Relaxed surfaces of WCo3 (P-6m2)

Miller indices refer to the conventional cell with roughly a = 2.6 Å, c = 8.1 Å. A slab's termination, or an adsorbate's site, needn't be the most stable one. Unless it was free, the lattice is the bulk crystal's, which may come from another functional.

A (10-10) slab (30 Co and 10 W atoms), relaxed in r2SCAN with the first 16 atoms held:
40
Lattice="2.6237 0 0 0 16.4542 0 0 0 24.5861" pbc="T T F"
W 0 0 10.4
Co 0 4.114 10.4
W 0 8.227 10.4
Co 0 12.341 10.4
Co 0 2.2 11.914
Co 0 6.027 11.914
Co 0 10.427 11.914
Co 0 14.255 11.914
W 1.312 0 12.672
Co 1.312 4.114 12.672
W 1.312 8.227 12.672
Co 1.312 12.341 12.672
Co 1.312 2.2 14.187
Co 1.312 6.027 14.187
Co 1.312 10.427 14.187
Co 1.312 14.255 14.187
Co 0 2.228 7.743
Co 0 5.999 7.743
Co 0 10.456 7.743
Co 0 14.226 7.743
W 1.312 0 7.994
W 1.312 8.227 7.994
Co 1.312 4.114 8.292
Co 1.312 12.341 8.292
Co 1.312 2.15 9.753
Co 1.312 6.077 9.753
Co 1.312 10.377 9.753
Co 1.312 14.304 9.753
Co 0 4.114 14.776
Co 0 12.341 14.776
W 0 0 15.061
W 0 8.227 15.061
Co 0 2.1 16.44
Co 0 6.127 16.44
Co 0 10.327 16.44
Co 0 14.354 16.44
Co 1.312 4.114 16.72
Co 1.312 12.341 16.72
W 1.312 0 17.404
W 1.312 8.227 17.404

A (10-11) slab (30 Co and 10 W atoms), relaxed in r2SCAN with the first 16 atoms held:
40
Lattice="2.6237 0 0 0 17.0702 0 0 0 24.7403" pbc="T T F"
Co 1.312 4.802 10.579
Co 0 13.337 10.579
Co 0 2.755 10.8
Co 1.312 11.29 10.8
Co 0 0.507 11.75
Co 1.312 9.042 11.75
W 0 6.72 11.895
W 1.312 15.256 11.895
Co 0 4.197 12.769
Co 1.312 12.732 12.769
Co 1.312 2.15 12.99
Co 0 10.686 12.99
Co 0 8.437 13.941
Co 1.312 16.973 13.941
W 1.312 6.116 14.085
W 0 14.651 14.085
W 0 7.636 7.264
W 1.312 16.171 7.264
Co 0 1.315 7.803
Co 1.312 9.85 7.803
Co 0 5.267 8.428
Co 1.312 13.802 8.428
Co 1.312 3.195 8.691
Co 0 11.73 8.691
W 1.312 7.271 9.555
W 0 15.806 9.555
Co 1.312 1.007 9.749
Co 0 9.542 9.749
Co 1.312 3.709 14.898
Co 0 12.244 14.898
Co 0 1.645 15.005
Co 1.312 10.18 15.005
Co 1.312 7.789 16.02
Co 0 16.324 16.02
W 0 5.556 16.44
W 1.312 14.092 16.44
Co 1.312 1.05 16.901
Co 0 3.105 16.892
Co 0 9.585 16.901
Co 1.312 11.64 16.892

A (10-12) slab (36 Co and 12 W atoms), relaxed in r2SCAN with the first 16 atoms held:
48
Lattice="2.6237 0 0 0 18.7975 0 0 0 25.0852" pbc="T T F"
Co 0 3.601 11.348
W 1.312 8.3 11.348
Co 0 12.999 11.348
W 1.312 17.699 11.348
Co 1.312 5.642 11.61
Co 1.312 15.041 11.61
Co 0 1.193 11.748
Co 0 10.592 11.748
Co 1.312 2.502 13.337
W 0 7.202 13.337
Co 1.312 11.901 13.337
W 0 16.6 13.337
Co 0 4.544 13.599
Co 0 13.942 13.599
Co 1.312 0.094 13.737
Co 1.312 9.493 13.737
W 1.312 0.988 7.119
W 1.312 10.387 7.119
Co 0 5.591 7.648
Co 0 14.99 7.648
Co 1.312 7.769 7.725
Co 1.312 17.168 7.725
Co 0 3.156 7.936
Co 0 12.555 7.936
W 0 0.02 9.229
W 0 9.418 9.229
Co 1.312 4.58 9.438
Co 1.312 13.979 9.438
Co 0 6.671 9.711
Co 0 16.069 9.711
Co 1.312 2.199 9.84
Co 1.312 11.597 9.84
Co 0 1.51 15.198
Co 0 10.909 15.198
W 1.312 6.058 15.47
W 1.312 15.457 15.47
Co 1.312 3.535 15.567
Co 0 8.463 15.625
Co 1.312 12.934 15.567
Co 0 17.862 15.625
Co 1.312 0.466 17.044
Co 1.312 9.865 17.044
Co 0 2.489 17.391
Co 0 11.887 17.391
Co 1.312 7.468 17.511
Co 1.312 16.867 17.511
W 0 4.945 17.584
W 0 14.343 17.584

A (20-21) slab (30 Co and 10 W atoms), relaxed in r2SCAN with the first 14 atoms held:
40
Lattice="2.6237 0 0 1.3118 16.6103 0 0 0 25.9198" pbc="T T F"
Co 2.624 11.603 11.235
Co 2.624 1.35 11.348
W 2.624 15.678 11.797
Co 2.624 5.142 11.872
Co 1.312 3.142 12.36
Co 2.624 9.5 12.473
W 1.312 7.217 12.923
Co 2.624 13.292 12.997
Co 1.312 11.292 13.485
Co 1.312 1.039 13.599
W 1.312 15.367 14.048
Co 1.312 4.831 14.122
Co 2.624 2.832 14.611
Co 1.312 9.189 14.724
Co 2.544 5.581 7.752
Co 1.233 3.574 8.128
W 1.224 7.786 8.146
Co 2.581 10.019 8.381
Co 2.6 13.777 8.84
Co 1.286 11.841 9.143
Co 1.345 1.558 9.254
W 1.282 15.94 9.393
Co 1.288 5.388 9.736
Co 2.619 3.397 10.213
Co 1.292 9.732 10.361
W 2.593 7.491 10.518
Co 1.306 13.636 10.853
Co 1.253 13.092 15.249
W 2.874 6.846 15.326
Co 2.581 11.043 15.554
Co 2.492 0.747 15.716
Co 2.455 4.56 16.383
W 2.687 15.141 16.489
Co 1.248 2.5 16.733
Co 2.406 8.767 16.915
Co 2.441 12.752 17.431
Co 1.154 10.717 17.501
W 1.163 6.529 17.646
Co 0.421 0.382 17.994
W 3.586 14.649 18.75

A (11-24) slab (60 Co and 20 W atoms), relaxed in r2SCAN:
80
Lattice="4.5443 0 0 0 19.5161 0 0 0 27.0599" pbc="T T F"
Co 2.091 6.149 8.248
Co 2.091 15.907 8.249
Co 3.132 3.27 8.823
Co 3.132 13.029 8.823
Co 2.1 0.859 8.896
Co 2.1 10.616 8.897
W 3.184 8.185 9.046
W 3.185 17.944 9.046
W 4.306 5.597 9.211
W 4.306 15.355 9.211
Co 4.406 0.514 9.716
Co 0.746 2.794 9.727
Co 4.405 10.273 9.716
Co 0.746 12.552 9.727
Co 0.918 7.728 9.878
Co 0.918 17.485 9.879
W 2.015 4.884 10.437
W 2.015 14.643 10.437
Co 2.914 2.054 10.829
Co 2.914 11.812 10.829
Co 2.073 9.545 10.981
Co 2.073 19.303 10.981
Co 3.163 7.061 11.169
Co 3.163 16.82 11.169
W 4.285 4.201 11.673
W 4.285 13.958 11.673
Co 4.359 8.999 11.839
Co 4.359 18.757 11.839
Co 0.562 1.557 11.855
Co 0.562 11.315 11.855
Co 0.771 6.558 12.045
Co 0.77 16.316 12.046
W 2.027 3.406 12.915
W 2.027 13.164 12.914
Co 2.842 0.906 12.971
Co 2.842 10.663 12.971
Co 2.075 8.266 13.072
Co 2.074 18.024 13.072
Co 2.9 5.841 13.182
Co 2.9 15.599 13.182
Co 0.628 0.272 13.878
Co 0.628 10.03 13.877
Co 4.347 7.605 13.988
Co 4.346 17.363 13.988
W 4.299 2.707 14.145
Co 0.57 5.207 14.089
W 4.299 12.465 14.145
Co 0.57 14.965 14.089
Co 3.043 9.313 15.015
Co 3.042 19.071 15.014
Co 2.834 4.556 15.205
Co 2.087 6.872 15.221
Co 2.834 14.314 15.205
Co 2.087 16.63 15.221
W 2.013 1.913 15.387
W 2.013 11.67 15.386
Co 0.891 8.81 15.891
Co 0.891 18.567 15.891
Co 4.346 6.326 16.079
Co 4.345 16.084 16.079
Co 0.642 4.059 16.231
Co 0.642 13.817 16.231
W 4.287 1.228 16.623
W 4.287 10.987 16.623
Co 3.19 8.143 17.182
Co 3.19 17.902 17.181
Co 3.018 3.319 17.333
Co 2.133 5.598 17.344
Co 3.018 13.077 17.333
Co 2.133 15.357 17.343
W 2.034 0.516 17.849
W 2.034 10.274 17.848
W 0.912 7.686 18.014
W 0.912 17.444 18.014
Co 0.86 2.842 18.237
Co 4.372 5.255 18.163
Co 0.86 12.6 18.237
Co 4.373 15.012 18.163
Co 4.363 9.722 18.811
Co 4.363 19.48 18.811

A (20-23) slab (30 Co and 10 W atoms), relaxed in r2SCAN with the first 16 atoms held:
40
Lattice="2.6237 0 0 1.3118 17.8103 0 0 0 24.8532" pbc="T T F"
Co 2.624 3.8 10.519
Co 1.312 5.858 10.552
W 2.624 16.941 11.044
Co 2.624 1.452 11.186
Co 1.312 12.271 11.568
Co 2.624 14.329 11.601
W 2.624 7.601 12.093
Co 1.312 9.923 12.235
Co 1.312 2.931 12.618
Co 2.624 4.989 12.651
W 1.312 16.071 13.143
Co 1.312 0.583 13.285
Co 2.624 11.401 13.668
Co 1.312 13.459 13.7
W 1.312 6.731 14.192
Co 2.624 9.053 14.334
W 2.326 9.11 7.618
Co 1.33 13.644 7.651
Co 2.636 15.693 7.774
Co 1.231 11.331 8.26
Co 2.722 6.675 8.501
Co 1.432 4.548 8.613
W 1.342 17.748 8.775
Co 1.281 2.208 9.195
Co 2.598 12.992 9.557
Co 1.306 15.109 9.656
W 1.32 8.492 9.848
Co 2.596 10.699 10.258
Co 2.601 2.106 14.657
Co 1.322 4.212 14.656
Co 1.387 17.569 15.218
W 2.508 15.189 15.42
Co 1.46 10.592 15.654
Co 2.809 12.641 15.78
Co 0.889 8.176 16.264
W 2.269 5.77 16.43
Co 0.403 3.358 16.635
Co 1.346 1.124 16.685
Co 3.499 16.6 17.34
W 1.629 14.155 17.5

A (11-20) slab (48 Co and 16 W atoms), relaxed in r2SCAN:
64
Lattice="4.5443 0 0 0 16.4542 0 0 0 23.9229" pbc="T T F"
W 0.03 0 7.261
W 0.03 8.227 7.261
Co 3.168 2.204 7.668
Co 0.015 4.114 7.744
Co 3.168 6.023 7.668
Co 3.168 10.432 7.668
Co 0.015 12.341 7.744
Co 3.168 14.25 7.668
W 2.282 0 8.465
W 2.282 8.227 8.465
Co 0.792 2.121 8.681
Co 0.792 6.106 8.681
Co 0.792 10.348 8.681
Co 0.792 14.333 8.681
Co 2.25 4.114 8.8
Co 2.25 12.341 8.8
W 4.499 0 9.9
W 4.499 8.227 9.9
Co 2.998 2.171 10.089
Co 4.504 4.114 10.097
Co 2.998 6.056 10.089
Co 2.998 10.398 10.089
Co 4.504 12.341 10.097
Co 2.998 14.283 10.089
W 2.201 0 11.256
Co 0.703 2.166 11.287
Co 2.223 4.114 11.334
Co 0.703 6.062 11.287
W 2.201 8.227 11.256
Co 0.703 10.393 11.287
Co 2.223 12.341 11.334
Co 0.703 14.289 11.287
Co 2.975 2.166 12.636
Co 4.495 4.114 12.589
Co 2.975 6.062 12.636
Co 2.975 10.393 12.636
Co 4.495 12.341 12.589
Co 2.975 14.289 12.636
W 4.473 0 12.667
W 4.473 8.227 12.667
Co 0.725 2.171 13.834
Co 2.232 4.114 13.826
Co 0.725 6.056 13.834
Co 0.725 10.398 13.834
Co 2.232 12.341 13.826
Co 0.725 14.283 13.834
W 2.227 0 14.022
W 2.227 8.227 14.022
Co 4.522 4.114 15.123
Co 4.522 12.341 15.123
Co 3.064 2.121 15.242
Co 3.064 6.106 15.242
Co 3.064 10.348 15.242
Co 3.064 14.333 15.242
W 0.01 0 15.458
W 0.01 8.227 15.458
Co 2.287 4.114 16.179
Co 2.287 12.341 16.179
Co 0.896 2.204 16.254
Co 0.896 6.023 16.254
Co 0.896 10.432 16.254
Co 0.896 14.25 16.254
W 2.303 0 16.662
W 2.303 8.227 16.662

A (11-23) slab (54 Co and 18 W atoms, net moment 2.4 μB), relaxed in r2SCAN:
72
Lattice="4.5443 0 0 0 18.2399 0 0 0 25.3907" pbc="T T F"
W 0.053 8.265 7.882
Co 3.056 13.767 7.926
Co 1.065 4.33 7.994
W 2.307 6.774 8.188
W 0.011 15.873 8.187
Co 4.446 2.106 8.377
Co 2.393 9.319 8.375
Co 2.08 11.598 8.382
Co 0.941 18.154 8.65
Co 0.656 13.418 8.772
Co 3.154 4.062 9.01
Co 4.536 10.579 9.145
Co 2.2 1.901 9.316
W 0.019 6.145 9.413
W 2.245 15.624 9.41
Co 3.195 17.959 9.458
Co 1.004 8.476 10.058
Co 3.145 12.771 10.064
Co 0.762 3.6 10.191
Co 2.259 10.516 10.494
Co 4.471 1.399 10.551
Co 3.229 8.227 10.607
W 4.497 14.917 10.706
W 2.263 5.765 10.799
Co 0.783 17.354 10.783
Co 0.739 12.266 10.999
Co 2.959 3.205 11.319
Co 2.232 0.878 11.586
Co 4.479 9.975 11.611
Co 2.993 16.8 11.788
W 2.21 14.275 11.965
W 4.506 5.13 12.114
Co 0.864 7.511 12.126
Co 3.038 11.798 12.394
Co 0.719 2.633 12.458
Co 4.466 0.314 12.695
Co 2.264 9.434 12.695
Co 0.719 16.236 12.933
Co 3.038 7.07 12.997
Co 0.864 11.358 13.265
W 4.506 13.739 13.277
W 2.21 4.594 13.426
Co 2.993 2.068 13.603
Co 4.479 8.894 13.78
Co 2.232 17.99 13.805
Co 2.959 15.663 14.071
Co 0.739 6.602 14.392
Co 0.783 1.514 14.608
W 2.263 13.104 14.591
W 4.497 3.952 14.685
Co 3.229 10.642 14.784
Co 4.471 17.469 14.84
Co 2.259 8.352 14.896
Co 0.762 15.269 15.199
Co 3.145 6.098 15.327
Co 1.004 10.392 15.332
Co 3.195 0.909 15.933
W 2.245 3.244 15.981
W 0.019 12.723 15.978
Co 2.2 16.967 16.075
Co 4.536 8.289 16.245
Co 3.154 14.807 16.381
Co 0.656 5.45 16.619
Co 0.941 0.714 16.74
Co 2.08 7.27 17.009
Co 2.393 9.549 17.016
Co 4.446 16.762 17.013
W 0.011 2.995 17.204
W 2.307 12.094 17.202
Co 1.065 14.539 17.396
Co 3.056 5.101 17.465
W 0.053 10.604 17.508

A (11-22) slab (54 Co and 18 W atoms), relaxed in r2SCAN:
72
Lattice="4.5443 0 0 0 17.2706 0 0 0 26.0752" pbc="T T F"
Co 1.155 4.953 7.897
W 2.359 7.463 7.893
Co 1.155 13.588 7.897
W 2.36 16.098 7.893
Co 4.445 2.822 8.465
Co 4.445 11.458 8.465
Co 0.951 0.715 8.965
Co 3.232 4.832 8.952
W 0.05 6.951 8.961
Co 0.951 9.35 8.965
Co 3.232 13.467 8.952
W 0.05 15.587 8.961
Co 2.195 2.676 9.414
Co 2.195 11.311 9.414
Co 3.167 0.471 9.766
Co 3.167 9.107 9.766
Co 0.809 4.434 10.153
Co 0.809 13.069 10.152
W 2.216 6.753 10.393
W 2.216 15.388 10.393
Co 4.435 2.289 10.724
Co 4.435 10.924 10.724
Co 0.672 0.032 11.223
Co 0.672 8.667 11.223
Co 2.955 4.118 11.291
Co 2.955 12.753 11.291
W 4.412 6.26 11.698
W 4.412 14.896 11.698
Co 2.158 1.905 11.818
Co 2.158 10.54 11.818
Co 2.906 8.353 12.377
Co 2.906 16.988 12.377
Co 0.651 3.762 12.509
Co 0.651 12.397 12.509
Co 4.428 1.528 13.038
W 2.121 5.845 13.038
Co 4.428 10.163 13.038
W 2.121 14.481 13.038
Co 0.651 7.928 13.566
Co 0.651 16.564 13.566
Co 2.906 3.338 13.698
Co 2.906 11.973 13.698
Co 2.158 1.151 14.257
Co 2.158 9.786 14.257
W 4.412 5.43 14.377
W 4.412 14.066 14.377
Co 2.955 7.573 14.784
Co 2.955 16.208 14.784
Co 0.672 3.023 14.852
Co 0.672 11.659 14.852
Co 4.435 0.766 15.352
Co 4.435 9.402 15.352
W 2.216 4.938 15.682
W 2.216 13.573 15.682
Co 0.809 7.257 15.923
Co 0.809 15.892 15.923
Co 3.167 2.584 16.309
Co 3.167 11.219 16.309
Co 2.195 0.379 16.661
Co 2.195 9.014 16.661
Co 0.951 2.34 17.11
W 0.05 4.739 17.115
Co 3.232 6.859 17.124
Co 0.951 10.976 17.11
W 0.05 13.375 17.114
Co 3.232 15.494 17.123
Co 4.445 0.233 17.61
Co 4.445 8.868 17.61
W 2.36 4.228 18.183
Co 1.155 6.738 18.178
W 2.359 12.863 18.183
Co 1.155 15.373 18.178

A (11-21) slab (48 Co and 16 W atoms), relaxed in r2SCAN:
64
Lattice="4.5443 0 0 0 16.6621 0 0 0 25.1038" pbc="T T F"
W 4.536 8.059 7.893
W 2.407 16.429 7.885
Co 4.346 3.659 7.954
Co 3.107 5.796 7.977
Co 1.132 14.007 8.132
Co 3.119 10.187 8.58
Co 1 1.755 8.691
Co 2.141 3.802 8.932
Co 0.69 5.68 8.965
Co 4.481 12.113 8.975
W 0.088 16.099 9.038
W 2.24 7.867 9.076
Co 3.187 14.044 9.195
Co 3.234 1.711 9.449
Co 0.752 9.99 9.585
Co 2.194 11.966 9.97
Co 4.449 3.632 10.232
Co 2.957 5.561 10.403
W 4.485 7.697 10.506
Co 0.81 13.869 10.49
W 2.264 16.137 10.488
Co 0.726 1.503 11.044
Co 2.973 9.841 10.956
Co 2.2 3.437 11.347
Co 4.47 11.762 11.314
Co 0.702 5.385 11.598
Co 2.992 13.697 11.622
W 2.201 7.548 11.856
W 4.472 15.843 11.853
Co 2.971 1.347 12.163
Co 0.672 9.635 12.18
Co 2.199 11.554 12.477
Co 4.472 3.249 12.629
Co 2.945 5.169 12.923
Co 0.7 13.458 12.941
W 4.474 7.255 13.25
W 2.2 15.622 13.255
Co 0.723 1.108 13.48
Co 2.976 9.419 13.506
Co 2.201 3.041 13.793
Co 4.476 11.366 13.759
Co 0.704 4.963 14.147
Co 3 13.299 14.057
Co 3.089 0.936 14.612
W 2.216 7.107 14.601
W 4.538 15.327 14.621
Co 0.689 9.243 14.701
Co 2.182 11.17 14.874
Co 4.472 2.838 15.137
Co 3.031 4.815 15.519
Co 0.971 13.092 15.658
Co 0.924 0.76 15.906
W 4.518 6.937 16.031
Co 2.216 2.69 16.133
Co 2.97 9.124 16.14
W 2.363 15.365 16.07
Co 4.422 11.001 16.176
Co 3.281 13.047 16.41
Co 0.854 4.618 16.523
Co 3.414 0.795 16.968
Co 0.844 9.008 17.127
W 2.271 6.743 17.213
Co 2.084 11.145 17.152
W 0.139 15.034 17.222

A (21-30) slab (72 Co and 24 W atoms), relaxed in r2SCAN with the first 40 atoms held:
96
Lattice="6.9416 0 0 0 16.4542 0 0 0 24.4731" pbc="T T F"
W 1.487 0 10.233
Co 1.487 4.114 10.233
W 1.487 8.227 10.233
Co 1.487 12.341 10.233
Co 4.462 2.2 10.805
Co 4.462 6.027 10.805
Co 4.462 10.427 10.805
Co 4.462 14.255 10.805
W 5.95 0 11.091
Co 5.95 4.114 11.091
W 5.95 8.227 11.091
Co 5.95 12.341 11.091
Co 1.983 2.2 11.664
Co 1.983 6.027 11.664
Co 1.983 10.427 11.664
Co 1.983 14.255 11.664
W 3.471 0 11.95
Co 3.471 4.114 11.95
W 3.471 8.227 11.95
Co 3.471 12.341 11.95
Co 6.446 2.2 12.523
Co 6.446 6.027 12.523
Co 6.446 10.427 12.523
Co 6.446 14.255 12.523
W 0.992 0 12.809
Co 0.992 4.114 12.809
W 0.992 8.227 12.809
Co 0.992 12.341 12.809
Co 3.967 2.2 13.382
Co 3.967 6.027 13.382
Co 3.967 10.427 13.382
Co 3.967 14.255 13.382
W 5.454 0 13.668
Co 5.454 4.114 13.668
W 5.454 8.227 13.668
Co 5.454 12.341 13.668
Co 1.487 2.2 14.24
Co 1.487 6.027 14.24
Co 1.487 10.427 14.24
Co 1.487 14.255 14.24
W 1.955 0 7.689
Co 0.627 2.225 7.742
Co 0.627 6.002 7.742
W 1.955 8.227 7.689
Co 0.627 10.452 7.742
Co 0.627 14.229 7.742
Co 2.045 4.114 7.951
Co 2.045 12.341 7.951
W 6.452 0 8.333
W 6.452 8.227 8.333
Co 5.034 2.259 8.471
Co 5.034 5.968 8.471
Co 5.034 10.486 8.471
Co 5.034 14.195 8.471
Co 6.481 4.114 8.674
Co 6.481 12.341 8.674
Co 2.547 2.113 9.113
Co 2.547 6.114 9.113
Co 2.547 10.34 9.113
Co 2.547 14.341 9.113
W 4.058 0 9.208
W 4.058 8.227 9.208
Co 3.947 4.114 9.469
Co 3.947 12.341 9.469
Co 0.022 2.141 10.053
Co 0.022 6.086 10.053
Co 0.022 10.368 10.053
Co 0.022 14.313 10.053
Co 2.946 4.114 14.384
Co 2.946 12.341 14.384
W 2.971 0 14.587
W 2.971 8.227 14.587
Co 5.912 2.129 15.099
Co 5.912 6.098 15.099
Co 5.912 10.356 15.099
Co 5.912 14.326 15.099
Co 0.431 4.114 15.312
Co 0.431 12.341 15.312
W 0.459 0 15.557
W 0.459 8.227 15.557
Co 3.496 2.116 15.907
Co 4.891 4.114 15.935
Co 3.496 6.111 15.907
Co 3.496 10.343 15.907
Co 4.891 12.341 15.935
Co 3.496 14.338 15.907
W 5.032 0 16.405
W 5.032 8.227 16.405
Co 1.132 2.169 16.597
Co 1.132 6.058 16.597
Co 1.132 10.396 16.597
Co 1.132 14.285 16.597
Co 2.464 4.114 16.66
Co 2.464 12.341 16.66
W 2.537 0 17.088
W 2.537 8.227 17.088
